Relaxed crystal structures

LiMg2 (P-3m1), relaxed in r2SCAN:
{"group": "P-3m1", "cell": {"a": 3.154, "c": 15.197}, "sites": [["Li", "2d", "1/3", "2/3", 0.0818], ["Mg", "2d", "1/3", "2/3", 0.7547], ["Mg", "2d", "1/3", "2/3", 0.4155]]}
